Relaxed structures from a DFT study of Ni substituting for Al at the asymmetric 35.4° grain boundary (1 -4 1)/(-11 -4 5) (Σ27) in CsCl-type NiAl

They can include metastable forms and reference structures, such as a clean host or a free molecule. Learned potentials proposed many of the starting structures, and made any amorphous part.

A form of the boundary (Al131Ni147), relaxed in r2SCAN:
278
Lattice="9.498 0 -0.0018 -4.3173 10.99 -0.0028 -0.1087 4.7257 31.7013" pbc="T T T"
Al 0.844 1.84 0.014
Ni 5.587 1.844 0.025
Ni -2.159 5.495 0
Al 2.59 5.495 0
Ni -2.986 8.107 0.644
Ni 3.03 0.833 0.694
Al 7.761 0.81 0.674
Al -0.011 4.481 0.689
Ni 4.731 4.476 0.693
Al 1.746 8.136 0.653
Ni 2.149 3.478 1.345
Al -0.834 7.098 1.333
Ni 3.897 7.112 1.338
Ni -3.871 10.789 1.345
Al 6.879 3.473 1.378
Al 0.864 10.78 1.35
Ni 1.309 6.101 2.026
Al 6.051 6.086 2.017
Al -1.705 9.768 2.005
Ni -0.486 2.471 2.082
Al 4.31 2.455 2.106
Ni 3.024 9.758 2.051
Ni 6.462 1.425 2.646
Al 5.237 8.734 2.633
Al 1.723 1.455 2.683
Ni -1.311 5.041 2.743
Al 3.437 5.083 2.719
Ni 0.482 8.732 2.674
Ni -2.095 7.671 3.323
Al 0.856 4.098 3.373
Ni 5.584 4.121 3.409
Al 2.601 7.699 3.367
Ni -0.442 11.403 3.389
Al 4.296 11.402 3.356
Ni 4.741 6.689 4.013
Ni -3.036 10.456 3.999
Ni 2.944 3.098 4.092
Al 0.028 6.679 4.073
Al 1.774 10.497 4.113
Al 7.634 2.92 4.234
Ni 0.425 2.083 4.63
Al -0.828 9.322 4.612
Ni 3.986 9.262 4.578
Ni 5.157 2.081 4.692
Ni 2.166 5.675 4.817
Al 6.891 5.686 4.759
Ni -0.492 4.619 5.343
Ni 1.336 8.338 5.338
Al 6.101 8.299 5.26
Al 2.596 1.153 5.448
Al 4.319 4.62 5.468
Ni -1.288 7.309 6.016
Ni 0.3 10.997 5.968
Al 4.989 11.183 6.009
Al 3.515 7.313 6.118
Al 1.52 3.595 6.155
Ni 6.37 3.764 6.167
Ni -2.223 10.025 6.361
Ni 2.758 10.173 6.353
Al 6.553 1.47 6.522
Al 0.905 6.394 6.858
Ni 5.851 6.472 6.875
Ni 4.07 2.566 7.031
Ni 8.88 2.521 7.127
Ni 4.936 9.024 7.158
Ni 2.905 5.029 7.334
Al 0.022 8.952 7.282
Al 7.861 4.953 7.436
Ni -3.418 11.2 8.129
Al -1.025 11.387 8.108
Ni 1.354 10.948 8.175
Al 5.126 4.635 8.321
Al 2.648 8.909 8.265
Ni -2.232 8.973 8.373
Ni 0.509 4.676 8.485
Ni 3.911 6.917 8.495
Ni -0.944 6.951 8.465
Al 1.659 2.53 8.628
Ni 6.427 2.592 8.679
Al 3.668 11.507 8.68
Al 6.073 7.237 9.344
Ni 1.313 7.274 9.341
Ni 4.819 9.406 9.482
Ni -0.098 9.511 9.533
Ni 3.84 3.047 9.703
Al 8.59 3.088 9.671
Ni 7.233 5.139 9.743
Al 2.568 5.215 9.675
Al 0.768 11.965 10.164
Ni -3.984 12.024 10.279
Al -2.521 10.023 10.402
Ni 2.222 9.977 10.39
Al 3.406 7.799 10.643
Al -0.085 5.737 10.653
Ni 4.72 5.665 10.744
Ni -1.435 7.819 10.689
Al 5.948 3.537 10.93
Ni 1.22 3.57 10.912
Ni 3 12.488 11.115
Al -1.772 12.521 11.203
Al 0.795 8.334 11.607
Al 4.29 10.405 11.561
Ni 5.581 8.281 11.736
Ni -0.492 10.486 11.713
Ni 2.062 6.175 11.895
Al 6.834 6.164 11.921
Ni 8.136 4.054 12.033
Al 3.382 4.057 12.054
Al -0.072 2.002 12.376
Ni 4.691 1.972 12.367
Al 1.718 10.893 12.62
Ni -3.052 10.914 12.658
Ni 2.962 8.781 12.831
Al -1.78 8.781 12.877
Al 4.247 6.643 13.024
Ni -0.485 6.671 12.986
Ni 5.518 4.516 13.186
Al 0.777 4.555 13.187
Al 6.856 2.447 13.427
Ni 2.084 2.488 13.464
Al -0.92 11.393 13.824
Ni 3.86 11.363 13.766
Al 5.131 9.25 13.982
Ni 0.401 9.279 13.96
Al 1.66 7.152 14.141
Ni 6.397 7.136 14.162
Ni 2.927 5.022 14.336
Al 7.694 5.028 14.321
Al 4.245 2.933 14.603
Ni 8.987 2.942 14.568
Al -3.502 11.841 14.887
Ni 1.276 11.841 14.862
Ni -2.214 9.738 15.119
Al 2.557 9.728 15.101
Al -0.918 7.623 15.273
Ni 3.825 7.605 15.296
Ni 0.347 5.508 15.435
Al 5.1 5.489 15.471
Al 1.647 3.406 15.713
Ni 6.425 3.392 15.667
Ni -1.359 12.313 16.036
Al 3.419 12.299 15.989
Al -0.034 10.216 16.232
Ni 4.719 10.198 16.267
Ni 1.241 8.1 16.407
Al 5.984 8.082 16.429
Al 2.509 5.977 16.602
Ni 7.28 5.967 16.584
Ni 3.79 3.864 16.841
Al 8.568 3.864 16.816
Ni -3.92 12.764 17.135
Al 0.821 12.772 17.1
Al -2.628 10.677 17.382
Ni 2.139 10.683 17.367
Ni -1.331 8.569 17.541
Al 3.406 8.553 17.561
Ni 4.665 6.426 17.743
Al -0.065 6.455 17.72
Ni 1.206 4.342 17.937
Al 5.986 4.312 17.879
Ni 2.982 13.217 18.239
Al -1.79 13.258 18.275
Al 4.289 11.15 18.516
Ni -0.452 11.19 18.516
Ni 5.551 9.034 18.717
Al 0.819 9.062 18.679
Al 6.847 6.924 18.826
Ni 2.104 6.924 18.872
Ni 8.119 4.791 19.045
Al 3.348 4.812 19.082
Ni 0.375 13.733 19.336
Al 5.138 13.704 19.327
Al 1.685 11.648 19.649
Ni -3.07 11.651 19.669
Al -1.768 9.541 19.781
Ni 3.004 9.53 19.808
Ni 5.558 5.219 19.99
Ni -0.515 7.424 19.966
Al 0.776 5.3 20.142
Al 4.271 7.371 20.096
Al 6.839 3.184 20.5
Ni 2.066 3.217 20.588
Ni 3.846 12.135 20.791
Al -0.882 12.168 20.772
Ni 6.501 7.886 21.014
Ni 0.346 10.04 20.958
Al 5.151 9.968 21.049
Al 1.66 7.906 21.06
Ni 2.844 5.728 21.313
Al 7.587 5.682 21.3
Ni 9.05 3.681 21.423
Al 4.298 3.74 21.539
Al 2.498 10.49 22.028
Ni -2.167 10.567 21.96
Al -3.524 12.617 22.031
Ni 1.227 12.658 21.999
Ni 5.164 6.194 22.17
Ni 0.247 6.3 22.221
Ni 3.753 8.431 22.361
Al -1.007 8.468 22.359
Al 1.398 4.198 23.023
Ni -1.361 13.113 23.024
Al 3.407 13.175 23.074
Ni 1.156 8.788 23.208
Ni 6.01 8.755 23.238
Ni 4.558 11.029 23.218
Ni 7.298 6.732 23.329
Al 2.418 6.796 23.438
Al -0.06 11.07 23.382
Ni 3.713 4.757 23.528
Al 6.092 4.318 23.594
Ni 8.484 4.505 23.574
Al -2.795 10.752 24.267
Al 5.044 6.753 24.421
Ni 2.161 10.676 24.369
Ni 0.13 6.681 24.545
Ni -3.814 13.184 24.576
Ni 0.996 13.14 24.672
Ni -0.785 9.234 24.828
Al 4.161 9.312 24.845
Al -1.487 14.236 25.181
Ni 2.308 5.532 25.35
Ni 7.289 5.68 25.342
Ni -1.304 11.942 25.536
Al 3.546 12.11 25.548
Al 1.552 8.393 25.584
Al 0.077 4.522 25.694
Ni 4.766 4.708 25.735
Ni 6.354 8.396 25.687
Al 0.747 11.085 26.234
Al 2.47 14.553 26.255
Al -1.035 7.406 26.442
Ni 3.73 7.367 26.365
Ni 5.558 11.086 26.36
Al -1.825 10.019 26.943
Ni 2.9 10.03 26.886
Ni -0.091 13.624 27.011
Ni 1.08 6.443 27.125
Al 5.894 6.384 27.091
Ni 4.641 13.622 27.073
Al -2.567 12.785 27.469
Al 3.292 5.208 27.59
Al 5.039 9.026 27.63
Ni 2.122 12.607 27.611
Ni 8.102 5.249 27.704
Ni 0.325 9.016 27.689
Al 0.77 4.303 28.347
Ni 5.508 4.302 28.314
Al 2.465 8.006 28.335
Ni -0.518 11.584 28.294
Al 4.21 11.607 28.33
Ni 7.161 8.035 28.38
Ni 4.584 6.973 29.029
Al 1.629 10.622 28.984
Ni 6.377 10.664 28.96
Al 3.343 14.25 29.02
Al -0.171 6.971 29.069
Ni -1.396 14.28 29.057
Ni 5.552 13.234 29.621
Al 0.756 13.25 29.597
Ni 2.042 5.947 29.651
Al 6.772 5.937 29.698
Al -0.985 9.619 29.686
Ni 3.757 9.604 29.676
Al -1.813 12.232 30.325
Al 4.202 4.925 30.352
Ni 8.937 4.916 30.358
Ni 1.17 8.593 30.365
Al 5.9 8.607 30.369
Ni 2.917 12.227 30.358
Al 3.32 7.569 31.049
Ni 0.335 11.229 31.01
Al 5.077 11.224 31.014
Al -2.695 14.895 31.029
Ni 2.036 14.872 31.008
Ni 8.052 7.598 31.059
Ni -0.521 13.861 31.678
Al 4.222 13.866 31.688

A form of the boundary (Al131Ni147), relaxed in r2SCAN:
278
Lattice="9.498 0 0.0008 -4.3173 10.99 -0.0066 -0.1425 4.5432 31.7019" pbc="T T T"
Al 0.846 1.84 0.019
Ni 5.589 1.846 0.029
Ni -2.159 5.495 0
Al 2.59 5.495 0
Ni -2.986 8.108 0.64
Ni 3.032 0.827 0.697
Al 7.763 0.812 0.672
Al -0.012 4.485 0.691
Ni 4.731 4.472 0.693
Al 1.744 8.138 0.652
Ni 2.147 3.476 1.35
Al -0.835 7.102 1.337
Ni 3.897 7.112 1.332
Ni -3.87 10.783 1.343
Al 0.866 10.779 1.348
Al 6.882 3.48 1.378
Ni 1.295 6.105 2.033
Al 6.053 6.086 2.011
Al -1.705 9.758 2.01
Ni 3.025 9.764 2.043
Al 4.306 2.446 2.114
Ni -0.485 2.475 2.079
Ni 6.471 1.434 2.64
Al 5.233 8.732 2.63
Al 1.72 1.45 2.682
Ni -1.307 5.056 2.749
Al 3.43 5.085 2.712
Ni 0.477 8.736 2.684
Ni -2.096 7.679 3.328
Al 2.607 7.696 3.345
Al 0.842 4.105 3.378
Ni 5.584 4.118 3.402
Ni -0.449 11.364 3.378
Al 4.302 11.406 3.352
Ni 4.746 6.685 3.996
Ni -3.039 10.436 3.993
Ni 2.924 3.113 4.085
Al 0.021 6.7 4.108
Al 1.782 10.515 4.103
Al 7.635 2.932 4.236
Ni 0.418 2.091 4.627
Ni 3.98 9.269 4.575
Ni 5.136 2.074 4.673
Al -0.792 9.28 4.683
Ni 2.139 5.683 4.811
Al 6.885 5.68 4.755
Al 6.083 8.29 5.265
Ni 1.448 8.363 5.305
Al 2.596 1.146 5.398
Ni -0.489 4.636 5.372
Al 4.301 4.621 5.445
Ni 0.308 11.009 5.941
Al 5.001 11.185 6.01
Ni -1.364 7.275 6.061
Al 3.529 7.285 6.089
Al 1.523 3.592 6.164
Ni 6.339 3.757 6.158
Ni -2.254 10.027 6.346
Ni 2.761 10.215 6.359
Al 6.529 1.478 6.51
Ni 5.781 6.425 6.845
Al 0.88 6.513 6.881
Ni 4.022 2.59 6.989
Ni 8.861 2.513 7.116
Ni 4.874 9.014 7.14
Ni 0.042 8.927 7.193
Ni 2.888 5.095 7.294
Al 7.823 4.935 7.443
Al -1.044 11.385 7.991
Ni -3.432 11.138 8.149
Al 2.495 8.817 8.16
Ni 1.292 10.918 8.16
Al 5.093 4.602 8.321
Ni -2.202 8.961 8.347
Ni 0.508 4.653 8.428
Ni -0.959 6.918 8.478
Ni 3.895 6.91 8.501
Al 1.609 2.468 8.623
Ni 6.39 2.543 8.674
Al 3.63 11.439 8.655
Al 6.08 7.208 9.325
Ni 1.327 7.146 9.38
Al -0.037 9.266 9.453
Ni 4.742 9.331 9.456
Ni 3.82 2.957 9.676
Al 8.565 3.045 9.652
Al 2.578 5.107 9.655
Ni 7.205 5.096 9.743
Al 0.774 11.934 10.156
Ni -4.041 11.969 10.276
Al -2.639 9.94 10.408
Ni 2.165 9.882 10.381
Al 3.379 7.73 10.648
Al -0.108 5.649 10.651
Ni 4.707 5.611 10.739
Ni -1.431 7.794 10.726
Ni 1.206 3.482 10.904
Al 5.93 3.479 10.928
Ni 2.98 12.419 11.117
Al -1.79 12.411 11.176
Ni -0.482 10.318 11.614
Al 4.26 10.328 11.56
Al 0.827 8.179 11.72
Ni 5.553 8.2 11.734
Ni 2.066 6.048 11.883
Al 6.815 6.088 11.923
Al 3.377 3.955 12.038
Ni 8.119 3.979 12.03
Al -0.088 1.918 12.382
Ni 4.677 1.869 12.354
Al 1.698 10.8 12.619
Ni -3.068 10.831 12.655
Al -1.8 8.698 12.895
Ni 2.966 8.7 12.855
Ni -0.513 6.563 13
Al 4.232 6.553 13.024
Ni 5.501 4.431 13.19
Al 0.765 4.455 13.186
Al 6.836 2.362 13.429
Ni 2.085 2.383 13.452
Al -0.924 11.285 13.787
Ni 3.836 11.277 13.775
Ni 0.389 9.186 13.974
Al 5.122 9.166 13.987
Al 1.651 7.044 14.151
Ni 6.381 7.044 14.164
Ni 2.92 4.919 14.326
Al 7.673 4.929 14.327
Al 4.235 2.835 14.597
Ni 8.967 2.846 14.572
Ni 1.257 11.749 14.861
Al -3.513 11.751 14.881
Al 2.544 9.639 15.111
Ni -2.22 9.651 15.116
Al -0.933 7.524 15.279
Ni 3.814 7.512 15.296
Ni 0.33 5.402 15.437
Al 5.087 5.392 15.471
Al 1.638 3.306 15.705
Ni 6.403 3.297 15.684
Ni -1.362 12.218 16.02
Al 3.403 12.209 16
Al -0.046 10.123 16.234
Ni 4.712 10.113 16.267
Ni 1.227 8.003 16.409
Al 5.974 7.991 16.426
Al 2.497 5.876 16.593
Ni 7.261 5.864 16.589
Ni 3.784 3.767 16.843
Al 8.554 3.764 16.823
Ni -3.926 12.669 17.132
Al 0.806 12.68 17.108
Al -2.632 10.586 17.377
Ni 2.121 10.596 17.378
Ni -1.34 8.471 17.54
Al 3.39 8.472 17.554
Al -0.081 6.349 17.717
Ni 4.652 6.329 17.731
Ni 1.205 4.238 17.93
Al 5.965 4.23 17.918
Ni 2.956 13.132 18.253
Al -1.795 13.154 18.275
Ni -0.46 11.085 18.515
Al 4.276 11.06 18.518
Al 0.809 8.962 18.68
Ni 5.554 8.953 18.704
Ni 2.075 6.815 18.85
Al 6.841 6.818 18.81
Ni 8.109 4.684 19.049
Al 3.343 4.715 19.086
Al 5.129 13.597 19.322
Ni 0.364 13.646 19.351
Ni -3.078 11.536 19.675
Al 1.664 11.56 19.666
Al -1.774 9.427 19.781
Ni 2.975 9.467 19.821
Ni -0.512 7.315 19.97
Al 4.214 7.336 19.985
Al 0.781 5.187 20.144
Ni 5.523 5.197 20.091
Al 6.831 3.104 20.528
Ni 2.061 3.096 20.588
Al -0.889 12.036 20.776
Ni 3.835 12.033 20.801
Ni 6.472 7.721 20.979
Ni 0.334 9.905 20.966
Al 1.662 7.785 21.057
Al 5.149 9.866 21.054
Ni 2.876 5.633 21.323
Al 7.68 5.575 21.296
Ni 9.082 3.546 21.428
Al 4.267 3.581 21.548
Ni -2.164 10.419 21.961
Al 2.463 10.408 22.05
Ni 1.221 12.559 22.029
Al -3.524 12.47 22.052
Ni 0.299 6.184 22.248
Al 5.078 6.249 22.251
Ni 3.714 8.37 22.324
Al -1.039 8.307 22.38
Al 1.411 4.076 23.05
Ni -1.349 12.972 23.031
Al 3.432 13.047 23.082
Ni 1.146 8.605 23.203
Ni 6 8.597 23.227
Ni 4.533 10.862 23.276
Ni 7.243 6.554 23.357
Al -0.052 10.913 23.383
Ni 3.749 4.598 23.545
Al 2.546 6.698 23.545
Ni 8.473 4.378 23.556
Al 6.085 4.13 23.714
Al -2.782 10.58 24.262
Ni 2.153 10.42 24.411
Ni 4.999 6.588 24.512
Ni 0.167 6.501 24.565
Ni -3.82 13.002 24.588
Ni 1.019 12.925 24.715
Al 4.161 9.003 24.823
Ni -0.74 9.09 24.86
Al -1.488 14.037 25.194
Ni 2.28 5.3 25.346
Ni 7.295 5.488 25.359
Ni -1.298 11.758 25.547
Al 3.518 11.923 25.54
Al 1.512 8.23 25.615
Ni 6.405 8.24 25.643
Al 0.04 4.33 25.695
Ni 4.733 4.506 25.764
Al 0.74 10.894 26.26
Ni 5.53 10.88 26.333
Al 2.445 14.369 26.306
Al -1.042 7.225 26.439
Ni 3.593 7.152 26.399
Al -1.844 9.836 26.949
Ni 2.902 9.832 26.893
Al 5.833 6.235 27.021
Ni -0.095 13.441 27.032
Ni 1.061 6.247 27.13
Ni 4.623 13.424 27.077
Al -2.594 12.583 27.469
Al 3.259 5 27.602
Al 5.02 8.815 27.597
Ni 2.117 12.402 27.619
Ni 8.08 5.079 27.712
Ni 0.295 8.83 27.709
Ni 5.49 4.151 28.326
Ni -0.543 11.397 28.303
Al 4.199 11.41 28.327
Al 0.739 4.109 28.353
Al 2.434 7.819 28.359
Ni 7.137 7.836 28.377
Ni 4.564 6.779 29.021
Al 1.611 10.43 28.992
Ni 6.348 10.46 28.955
Al 3.321 14.066 29.022
Al -0.192 6.783 29.075
Ni -1.43 14.081 29.064
Ni 5.526 13.041 29.625
Al 0.735 13.07 29.59
Ni 2.016 5.751 29.661
Al 6.746 5.757 29.694
Al -1.012 9.429 29.693
Ni 3.746 9.41 29.671
Al -1.841 12.035 30.326
Al 4.175 4.736 30.356
Ni 8.911 4.732 30.362
Ni 1.144 8.403 30.373
Al 5.876 8.413 30.368
Ni 2.894 12.04 30.355
Ni 0.31 11.043 31.011
Al 5.053 11.03 31.013
Al -2.722 14.703 31.032
Ni 2.009 14.688 31.007
Al 3.297 7.377 31.052
Ni 8.027 7.407 31.064
Ni -0.548 13.669 31.675
Al 4.195 13.676 31.686

A form of the boundary (Al131Ni147), relaxed in r2SCAN:
278
Lattice="9.498 0 -0.0017 -4.3173 10.99 -0.0034 -0.0522 4.7147 31.6839" pbc="T T T"
Al 0.837 1.836 0.016
Ni 5.598 1.841 0.01
Ni -2.159 5.495 0
Al 2.59 5.495 0
Ni -2.987 8.124 0.637
Ni 3.005 0.821 0.689
Al 7.777 0.802 0.731
Al -0.024 4.475 0.694
Ni 4.727 4.492 0.677
Al 1.752 8.142 0.658
Ni 2.133 3.483 1.335
Al -0.834 7.098 1.333
Ni 3.903 7.105 1.332
Al 0.87 10.786 1.345
Al 6.877 3.478 1.373
Ni -3.885 10.796 1.361
Al 4.271 2.471 2.034
Ni 1.314 6.099 2.021
Al 6.054 6.091 2.009
Ni 3.046 9.736 2.025
Al -1.71 9.768 1.992
Ni -0.47 2.464 2.061
Ni 6.391 1.484 2.644
Al 5.231 8.759 2.626
Al 1.694 1.441 2.69
Ni -1.321 5.047 2.738
Al 3.442 5.077 2.715
Ni 0.486 8.737 2.664
Ni -2.1 7.683 3.31
Al 0.845 4.109 3.359
Ni 5.588 4.09 3.431
Al 2.603 7.689 3.352
Ni -0.424 11.414 3.373
Ni 4.213 11.441 3.442
Ni 4.752 6.682 3.991
Ni -3.037 10.436 3.975
Ni 2.938 3.113 4.098
Al 0.021 6.685 4.055
Al 1.878 10.493 4.069
Al 7.738 2.847 4.194
Ni 0.486 2.106 4.628
Ni 3.999 9.212 4.563
Al -0.818 9.347 4.594
Al 5.049 2.105 4.694
Ni 2.159 5.684 4.8
Al 6.899 5.679 4.754
Al 6.103 8.284 5.249
Ni -0.493 4.622 5.333
Ni 1.323 8.345 5.305
Al 2.533 1.123 5.485
Al 4.328 4.712 5.494
Ni 0.349 11.037 5.941
Al 4.944 11.176 5.885
Ni -1.28 7.321 5.997
Ni 6.384 3.695 6.098
Al 3.512 7.337 6.11
Al 1.531 3.608 6.155
Ni -2.208 9.991 6.35
Ni 2.767 10.137 6.331
Al 6.678 1.438 6.608
Al 0.895 6.395 6.832
Ni 5.882 6.471 6.881
Ni 4.047 2.587 7.022
Ni 8.91 2.52 7.128
Ni 4.949 9.05 7.137
Ni 2.897 5.06 7.33
Al 0.038 8.952 7.265
Al 7.86 4.917 7.425
Ni -3.425 11.227 8.049
Al -1.012 11.372 8.099
Ni 1.375 10.929 8.167
Al 5.131 4.626 8.307
Al 2.671 8.907 8.268
Ni -0.94 6.937 8.444
Ni -2.223 8.967 8.365
Ni 0.525 4.68 8.472
Ni 3.938 6.918 8.485
Al 1.694 2.534 8.62
Ni 6.458 2.61 8.691
Al 3.692 11.49 8.727
Al 6.097 7.225 9.344
Ni 1.332 7.251 9.308
Ni 4.855 9.397 9.466
Ni -0.074 9.497 9.518
Ni 3.868 3.051 9.73
Al 8.627 3.083 9.672
Ni 7.255 5.124 9.728
Al 2.593 5.207 9.672
Al 0.797 11.964 10.15
Ni -3.937 12.013 10.259
Al -2.488 10.019 10.388
Ni 2.242 9.975 10.389
Al -0.063 5.73 10.644
Al 3.429 7.794 10.632
Ni 4.741 5.66 10.738
Ni -1.411 7.81 10.676
Al 5.977 3.537 10.937
Ni 1.249 3.565 10.907
Ni 3.031 12.488 11.115
Al -1.74 12.515 11.2
Al 4.319 10.401 11.546
Al 0.82 8.322 11.591
Ni 5.606 8.274 11.723
Ni -0.459 10.477 11.698
Ni 2.087 6.17 11.886
Al 6.862 6.156 11.912
Ni 8.168 4.048 12.029
Al 3.408 4.054 12.056
Al -0.04 1.994 12.363
Ni 4.721 1.968 12.36
Ni -3.023 10.908 12.642
Al 1.746 10.889 12.614
Ni 2.989 8.776 12.817
Al -1.752 8.773 12.864
Al 4.273 6.639 13.016
Ni -0.457 6.664 12.976
Al 0.806 4.549 13.181
Ni 5.547 4.514 13.186
Al 6.886 2.443 13.424
Ni 2.112 2.481 13.462
Al -0.892 11.384 13.811
Ni 3.889 11.357 13.754
Ni 0.429 9.27 13.948
Al 5.158 9.243 13.97
Al 1.687 7.146 14.133
Ni 6.424 7.131 14.152
Ni 2.956 5.017 14.333
Al 7.724 5.023 14.316
Al 4.274 2.928 14.597
Ni 9.017 2.934 14.562
Al -3.474 11.833 14.876
Ni 1.301 11.835 14.852
Ni -2.189 9.731 15.105
Al 2.584 9.722 15.089
Al -0.891 7.617 15.265
Ni 3.853 7.6 15.286
Ni 0.377 5.503 15.43
Al 5.13 5.486 15.467
Al 1.677 3.4 15.708
Ni 6.453 3.387 15.663
Ni -1.331 12.305 16.023
Al 3.446 12.292 15.978
Al -0.007 10.207 16.219
Ni 4.746 10.19 16.256
Ni 1.27 8.093 16.399
Al 6.013 8.076 16.42
Al 2.539 5.971 16.597
Ni 7.311 5.962 16.581
Ni 3.822 3.857 16.834
Al 8.597 3.86 16.81
Ni -3.894 12.759 17.124
Al 0.849 12.765 17.089
Al -2.601 10.669 17.37
Ni 2.167 10.675 17.353
Ni -1.302 8.561 17.534
Al 3.435 8.546 17.553
Al -0.035 6.449 17.716
Ni 4.694 6.423 17.737
Ni 1.234 4.336 17.931
Al 6.015 4.308 17.875
Ni 3.011 13.212 18.224
Al -1.763 13.25 18.262
Al 4.316 11.143 18.504
Ni -0.424 11.179 18.5
Ni 5.58 9.028 18.71
Al 0.85 9.054 18.67
Al 6.875 6.919 18.822
Ni 2.134 6.917 18.869
Ni 8.146 4.785 19.044
Al 3.377 4.803 19.072
Ni 0.402 13.724 19.325
Al 5.163 13.699 19.323
Al 1.715 11.638 19.63
Ni -3.045 11.644 19.657
Al -1.739 9.536 19.773
Ni 3.036 9.522 19.8
Ni 5.582 5.216 19.988
Ni -0.483 7.418 19.963
Al 0.804 5.292 20.14
Al 4.303 7.37 20.094
Al 6.863 3.177 20.485
Ni 2.092 3.204 20.571
Al -0.854 12.155 20.749
Ni 3.874 12.127 20.778
Ni 0.382 10.032 20.948
Ni 6.534 7.883 21.009
Al 5.186 9.962 21.042
Al 1.694 7.898 21.054
Ni 2.881 5.718 21.297
Al 7.61 5.674 21.297
Ni 9.06 3.679 21.426
Al 4.326 3.728 21.536
Al 2.53 10.485 22.013
Ni -2.132 10.568 21.957
Al -3.504 12.61 22.014
Ni 1.254 12.642 21.955
Ni 5.196 6.196 22.168
Ni 0.268 6.295 22.22
Al -0.974 8.468 22.341
Ni 3.791 8.442 22.377
Al 1.431 4.202 22.958
Ni -1.335 13.082 22.994
Al 3.429 13.158 23.066
Ni 1.185 8.775 23.2
Ni 6.063 8.755 23.241
Ni 4.598 11.013 23.214
Ni 7.345 6.725 23.321
Al 2.452 6.786 23.417
Al -0.008 11.066 23.379
Ni 3.748 4.764 23.519
Al 6.135 4.32 23.587
Ni 8.548 4.466 23.637
Al -2.737 10.776 24.261
Al 5.085 6.74 24.421
Ni 2.225 10.632 24.356
Ni 0.174 6.643 24.548
Ni 5.711 13.172 24.556
Ni 1.076 13.106 24.663
Ni -0.759 9.221 24.804
Al 4.228 9.298 24.854
Al -1.556 14.255 25.078
Ni 7.331 5.701 25.336
Ni 2.356 5.555 25.355
Al 3.592 12.085 25.53
Al 1.611 8.356 25.576
Ni -1.261 11.997 25.588
Ni 4.773 4.656 25.745
Ni 6.403 8.371 25.688
Al 0.179 4.517 25.8
Al 0.795 10.981 26.192
Al 2.59 14.569 26.2
Ni 3.8 7.348 26.381
Al -0.98 7.408 26.437
Ni 5.616 11.07 26.353
Al -1.776 10.014 26.932
Ni 2.963 10.009 26.886
Al 0.074 13.587 26.992
Al 5.941 6.346 27.092
Ni 1.124 6.481 27.122
Ni 4.637 13.587 27.057
Al -2.615 12.846 27.492
Al 3.245 5.199 27.617
Al 5.102 9.008 27.631
Ni 2.185 12.58 27.588
Ni 8.16 5.256 27.711
Ni 0.371 9.011 27.695
Ni 0.91 4.252 28.243
Ni 5.547 4.279 28.313
Al 2.52 8.003 28.333
Ni -0.465 11.602 28.255
Al 4.278 11.584 28.326
Ni 7.223 8.009 28.376
Ni 6.444 10.645 28.947
Ni 4.637 6.955 29.022
Al 1.681 10.616 28.971
Ni -1.269 14.208 29.042
Al 3.429 14.252 28.996
Al -0.108 6.933 29.06
Ni 5.593 13.229 29.625
Al 6.832 5.925 29.694
Ni 2.077 5.957 29.66
Al -0.931 9.601 29.677
Ni 3.808 9.594 29.665
Al 0.852 13.221 29.652
Al 4.253 4.907 30.341
Ni 9.008 4.896 30.325
Al -1.754 12.214 30.312
Ni 1.22 8.588 30.354
Al 5.957 8.595 30.353
Ni 2.99 12.21 30.351
Al 3.371 7.55 31.027
Ni 8.11 7.568 31.049
Ni 0.396 11.2 31.009
Al 5.146 11.218 30.992
Al -2.654 14.89 30.955
Ni 2.118 14.872 30.997
Ni -0.475 13.852 31.675
Al 4.286 13.856 31.67
